Relaxed point defects in Co28Al (I-43m)

Each is one defect in a periodic cell, named by the atoms that it adds and removes. Nearby atoms may have rearranged, and its site needn't be the most stable one. Unless it was free, the lattice is the bulk crystal's, which may come from another functional.

One interstitial Ne atom (Al3Co84Ne, net moment 152.8 μB), relaxed in r2SCAN with the lattice free:
88
Lattice="-0.0441 -0.0318 -8.6452 -12.9411 4.2998 4.2723 -25.8091 17.2861 17.2218" pbc="T T T"
Co -8.963 3.025 -5.605
Co -5.121 1.828 -5.129
Co -6.751 3.504 -5.118
Co -3.541 1.844 -3.553
Ne -11.954 4.713 -3.389
Co -8.17 3.09 -3.109
Co -8.997 5.512 -3.102
Co -5.87 2.68 -2.727
Co -13.872 5.065 -1.859
Co -15.687 6.992 -1.652
Co -9.908 3.954 -1.294
Co -13.303 7.351 -1.265
Co -7.444 4.671 -1.216
Co -9.398 6.179 -0.759
Co -5.54 3.077 -0.364
Co -11.736 5.499 -0.377
Al -17.271 8.582 -0.062
Co -14.184 5.468 0.344
Co -14.82 7.802 0.728
Co -19.699 9.385 0.731
Co -7.384 3.951 1.207
Co -9.826 4.664 1.155
Co -12.588 7.39 1.177
Co -12.174 5.085 1.872
Co -16.475 7.803 2.385
Co -18.058 9.371 2.386
Co -14.592 5.923 2.662
Co -19.99 11.324 2.672
Co -14.178 8.254 3.041
Co -17.679 11.681 3.036
Co -10.392 5.097 3.399
Co -12.143 6.776 3.499
Co -24.01 12.185 3.548
Co -16.057 9.8 3.891
Al -21.568 12.941 4.283
Co -16.059 7.381 4.619
Co -18.486 9.818 4.613
Co -13.747 6.765 5.076
Co -20.768 10.489 5.082
Co -19.135 12.147 5.062
Co -24.006 13.758 5.111
Co -14.144 9.005 5.482
Co -26.275 14.109 5.459
Co -23.154 11.348 5.878
Co -11.13 6.426 6.117
Co -18.018 7.82 6.132
Co -16.454 9.403 6.132
Co -20.781 12.146 6.732
Co -22.34 13.732 6.725
Co -18.81 10.222 6.976
Co -24.267 15.676 7.039
Co -21.133 9.812 7.382
Co -24.682 13.309 7.371
Co -14.811 9.4 7.794
Co -26.677 14.769 7.773
Co -22.779 11.68 8.255
Co -20.343 11.736 8.962
Co -22.723 14.083 8.956
Co -18.022 11.07 9.371
Co -25.085 14.921 9.367
Co -29.856 16.007 9.739
Co -24.666 12.739 9.783
Co -30.551 18.455 9.772
Co -27.487 15.667 10.135
Co -15.644 10.223 10.181
Co -32.888 18.843 10.158
Co -22.264 12.22 10.489
Co -20.697 13.785 10.489
Co -25.15 16.318 11.243
Co -23.1 14.551 11.359
Co -31.422 16.894 11.637
Co -25.508 14.087 11.712
Co -28.999 17.592 11.655
Co -29.414 15.358 12.05
Co -27.142 15.988 12.52
Co -33.243 18.472 12.511
Co -24.617 16.064 13.368
Co -36.107 20.603 13.586
Co -28.982 16.876 14.076
Co -31.382 17.601 14.077
Co -26.663 16.454 14.691
Co -29.804 18.468 15.968
Co -28.394 16.445 16.375
Co -32.019 18.052 16.417
Co -33.656 19.727 16.427
Al -26.213 17.174 16.889
Co -28.276 18.065 17.99
Co -35.236 19.726 17.983
